Relaxed crystal structures

TaPd3H (I4mm), relaxed in r2SCAN:
{"group": "I4mm", "cell": {"a": 3.926, "c": 8.248}, "sites": [["Ta", "2a", 0, 0, 0], ["Pd", "2a", 0, 0, 0.5008], ["Pd", "4b", 0, 0.5, 0.2503], ["H", "2a", 0, 0, 0.2792]]}

Ti3Pd2Te (I4/mmm), relaxed in r2SCAN:
{"group": "I4/mmm", "cell": {"a": 4.031, "c": 29.457}, "sites": [["Ti", "4c", 0, 0.5, 0], ["Ti", "8g", 0, 0.5, 0.1293], ["Pd", "4e", 0, 0, 0.0642], ["Pd", "4e", 0, 0, 0.4328], ["Te", "4e", 0, 0, 0.1961]]}

Hf3Pd2Te (I4/mmm), relaxed in r2SCAN:
{"group": "I4/mmm", "cell": {"a": 4.487, "c": 27.918}, "sites": [["Hf", "4c", 0, 0.5, 0], ["Hf", "8g", 0, 0.5, 0.1271], ["Pd", "4e", 0, 0, 0.0572], ["Pd", "4e", 0, 0, 0.4311], ["Te", "4e", 0, 0, 0.1969]]}

Nb3Pd2Te (I4/mmm), relaxed in r2SCAN:
{"group": "I4/mmm", "cell": {"a": 3.956, "c": 30.945}, "sites": [["Nb", "4c", 0, 0.5, 0], ["Nb", "8g", 0, 0.5, 0.1328], ["Pd", "4e", 0, 0, 0.0659], ["Pd", "4e", 0, 0, 0.4333], ["Te", "4e", 0, 0, 0.1995]]}

Mg3Pd2Te (I4/mmm), relaxed in r2SCAN:
{"group": "I4/mmm", "cell": {"a": 4.357, "c": 26.593}, "sites": [["Mg", "4c", 0, 0.5, 0], ["Mg", "8g", 0, 0.5, 0.1272], ["Pd", "4e", 0, 0, 0.0623], ["Pd", "4e", 0, 0, 0.4371], ["Te", "4e", 0, 0, 0.1953]]}

Nb5Pd5Te2 (P-4m2), relaxed in r2SCAN:
{"group": "P-4m2", "cell": {"a": 3.926, "c": 15.442}, "sites": [["Nb", "1a", 0, 0, 0], ["Pd", "1b", 0.5, 0.5, 0], ["Pd", "2g", 0, 0.5, 0.1265], ["Pd", "2g", 0, 0.5, 0.8711], ["Nb", "2e", 0, 0, 0.2678], ["Nb", "2f", 0.5, 0.5, 0.2608], ["Te", "2g", 0, 0.5, 0.3988]]}

Pd3SiTe5 (P31m), relaxed in r2SCAN:
{"group": "P31m", "cell": {"a": 6.991, "c": 5.229}, "sites": [["Pd", "3c", 0.3294, 0, 0], ["Si", "1a", 0, 0, 0.1483], ["Te", "2b", "1/3", "2/3", 0.259], ["Te", "3c", 0.6774, 0, 0.7307]]}

CaPd5Te2 (I4/mmm), relaxed in PBEsol:
{"group": "I4/mmm", "cell": {"a": 4.029, "c": 19.337}, "sites": [["Ca", "2a", 0, 0, 0], ["Pd", "2b", 0, 0, 0.5], ["Pd", "8g", 0, 0.5, 0.109], ["Te", "4e", 0, 0, 0.1964]]}

Nb11Pd9Te4 (C2/m), relaxed in r2SCAN:
{"group": "C2/m", "cell": {"a": 31.391, "b": 3.814, "c": 8.134, "beta": 97.47}, "sites": [["Nb", "2a", 0, 0, 0], ["Pd", "2c", 0, 0, 0.5], ["Pd", "4i", 0.5, 0, 0.2456], ["Nb", "4i", 0.5609, 0, 0.5304], ["Pd", "4i", 0.5656, 0, 0.0329], ["Pd", "4i", 0.0647, 0, 0.2862], ["Pd", "4i", 0.0647, 0, 0.7785], ["Nb", "4i", 0.1324, 0, 0.0668], ["Nb", "4i", 0.1348, 0, 0.5673], ["Nb", "4i", 0.6325, 0, 0.3101], ["Nb", "4i", 0.6324, 0, 0.823], ["Te", "4i", 0.2, 0, 0.3445], ["Te", "4i", 0.1997, 0, 0.8561]]}

NbPd (P4/mmm), relaxed in r2SCAN:
{"group": "P4/mmm", "cell": {"a": 2.797, "c": 4.113}, "sites": [["Nb", "1a", 0, 0, 0], ["Pd", "1d", 0.5, 0.5, 0.5]]}

Ta3Pd5Te2 (Amm2), relaxed in r2SCAN:
{"group": "Amm2", "cell": {"a": 3.917, "b": 3.983, "c": 25.531}, "sites": [["Ta", "2a", 0, 0, 0], ["Ta", "2a", 0, 0, 0.1604], ["Ta", "2b", 0.5, 0, 0.6552], ["Pd", "2b", 0.5, 0, 0.4992], ["Pd", "2b", 0.5, 0, 0.9251], ["Pd", "2a", 0, 0, 0.4247], ["Pd", "2b", 0.5, 0, 0.0758], ["Pd", "2a", 0, 0, 0.5758], ["Te", "2b", 0.5, 0, 0.3536], ["Te", "2a", 0, 0, 0.7386]]}

TaPd3Te (Amm2), relaxed in PBEsol:
{"group": "Amm2", "cell": {"a": 3.866, "b": 3.962, "c": 24.093}, "sites": [["Ta", "2a", 0, 0, 0], ["Pd", "2a", 0, 0, 0.1698], ["Ta", "2b", 0.5, 0, 0.6592], ["Pd", "2b", 0.5, 0, 0.4993], ["Pd", "2b", 0.5, 0, 0.9207], ["Pd", "2a", 0, 0, 0.4205], ["Pd", "2b", 0.5, 0, 0.0834], ["Pd", "2a", 0, 0, 0.5812], ["Te", "2b", 0.5, 0, 0.3449], ["Te", "2a", 0, 0, 0.7449]]}

NbPd3Te (Amm2), relaxed in r2SCAN:
{"group": "Amm2", "cell": {"a": 3.917, "b": 3.993, "c": 24.872}, "sites": [["Nb", "2a", 0, 0, 0], ["Pd", "2a", 0, 0, 0.1637], ["Nb", "2b", 0.5, 0, 0.6552], ["Pd", "2b", 0.5, 0, 0.4984], ["Pd", "2b", 0.5, 0, 0.9221], ["Pd", "2a", 0, 0, 0.4216], ["Pd", "2b", 0.5, 0, 0.0804], ["Pd", "2a", 0, 0, 0.578], ["Te", "2b", 0.5, 0, 0.3492], ["Te", "2a", 0, 0, 0.7367]]}

Nb3Pd7Te2 (P-4m2), relaxed in r2SCAN:
{"group": "P-4m2", "cell": {"a": 3.939, "c": 14.946}, "sites": [["Nb", "1a", 0, 0, 0], ["Pd", "1b", 0.5, 0.5, 0], ["Pd", "2g", 0, 0.5, 0.1315], ["Pd", "2g", 0, 0.5, 0.8644], ["Pd", "2e", 0, 0, 0.2738], ["Nb", "2f", 0.5, 0.5, 0.2601], ["Te", "2g", 0, 0.5, 0.3958]]}

Nb3Pd7Te2 (Immm), relaxed in PBEsol:
{"group": "Immm", "cell": {"a": 3.856, "b": 3.951, "c": 29.048}, "sites": [["Nb", "2a", 0, 0, 0], ["Pd", "2c", 0.5, 0.5, 0], ["Pd", "4j", 0.5, 0, 0.4323], ["Pd", "4j", 0.5, 0, 0.0695], ["Pd", "4i", 0, 0, 0.1408], ["Nb", "4i", 0, 0, 0.367], ["Te", "4j", 0.5, 0, 0.2968]]}

Nb3Pd7Te2 (Immm), relaxed in r2SCAN:
{"group": "Immm", "cell": {"a": 3.882, "b": 3.99, "c": 30.073}, "sites": [["Nb", "2a", 0, 0, 0], ["Pd", "2c", 0.5, 0.5, 0], ["Pd", "4j", 0.5, 0, 0.4344], ["Pd", "4j", 0.5, 0, 0.0674], ["Pd", "4i", 0, 0, 0.1368], ["Nb", "4i", 0, 0, 0.3708], ["Te", "4j", 0.5, 0, 0.3029]]}

NbPd3Te (Pmmm), relaxed in r2SCAN:
{"group": "Pmmm", "cell": {"a": 3.94, "b": 3.999, "c": 24.804}, "sites": [["Nb", "1a", 0, 0, 0], ["Pd", "1f", 0.5, 0.5, 0], ["Pd", "2r", 0, 0.5, 0.0788], ["Pd", "2s", 0.5, 0, 0.0808], ["Pd", "2q", 0, 0, 0.1637], ["Nb", "2t", 0.5, 0.5, 0.1552], ["Te", "2r", 0, 0.5, 0.2366], ["Te", "2s", 0.5, 0, 0.3507], ["Pd", "2q", 0, 0, 0.4235], ["Pd", "2t", 0.5, 0.5, 0.4233], ["Pd", "1d", 0.5, 0, 0.5], ["Nb", "1g", 0, 0.5, 0.5]]}

NbPd3Te (Pmmn), relaxed in r2SCAN:
{"group": "Pmmn", "origin": 2, "cell": {"a": 3.917, "b": 3.99, "c": 24.827}, "sites": [["Nb", "2a", 0.25, 0.25, 0.1989], ["Nb", "2a", 0.25, 0.25, 0.6456], ["Pd", "2a", 0.25, 0.25, 0.363], ["Pd", "2a", 0.25, 0.25, 0.8029], ["Pd", "2b", 0.25, 0.75, 0.8792], ["Pd", "2b", 0.25, 0.75, 0.1202], ["Pd", "2b", 0.25, 0.75, 0.7205], ["Pd", "2b", 0.25, 0.75, 0.277], ["Te", "2a", 0.25, 0.25, 0.9531], ["Te", "2b", 0.25, 0.75, 0.4359]]}
